Relaxed surfaces of NbGaGe (Fdd2)

Miller indices refer to the conventional cell with roughly a = 8.9 Å, b = 5.0 Å, c = 8.7 Å. A slab's termination, or an adsorbate's site, needn't be the most stable one. Unless it was free, the lattice is the bulk crystal's, which may come from another functional.

A (100) slab with H added as an adsorbate (Ga4Ge4HNb4), relaxed in RPBE with the first 6 atoms held:
13
Lattice="5.0701 0 0 -2.444 4.4422 0 0 0 21.5439" pbc="T T F"
Ga 1.284 3.893 6.029
Ge 1.258 0.541 6.072
Nb 3.675 2.225 6.321
Nb 1.431 2.241 8.203
Ge 3.851 0.683 8.433
Ga -1.108 3.764 8.476
Ga 0.156 1.474 10.585
Ge 2.637 2.884 10.623
Nb 2.682 0.003 10.785
Nb 2.444 4.399 12.801
Ge -0.106 2.809 12.881
Ga 2.499 1.562 13.076
H 3.659 0.462 14.169

A (100) slab with H added as an adsorbate (Ga4Ge4HNb4), relaxed in RPBE with the first 6 atoms held:
13
Lattice="5.0701 0 0 -2.444 4.4422 0 0 0 21.5439" pbc="T T F"
Ga 1.284 3.893 6.029
Ge 1.258 0.541 6.072
Nb 3.675 2.225 6.321
Nb 1.431 2.241 8.203
Ge 3.851 0.683 8.433
Ga -1.108 3.764 8.476
Ga 0.101 1.603 10.546
Ge 2.61 2.955 10.601
Nb 2.566 0.08 10.868
H 3.379 0.346 12.576
Nb 0.161 0.098 12.72
Ga 2.119 1.896 13.057
Ge -0.39 2.713 13.102
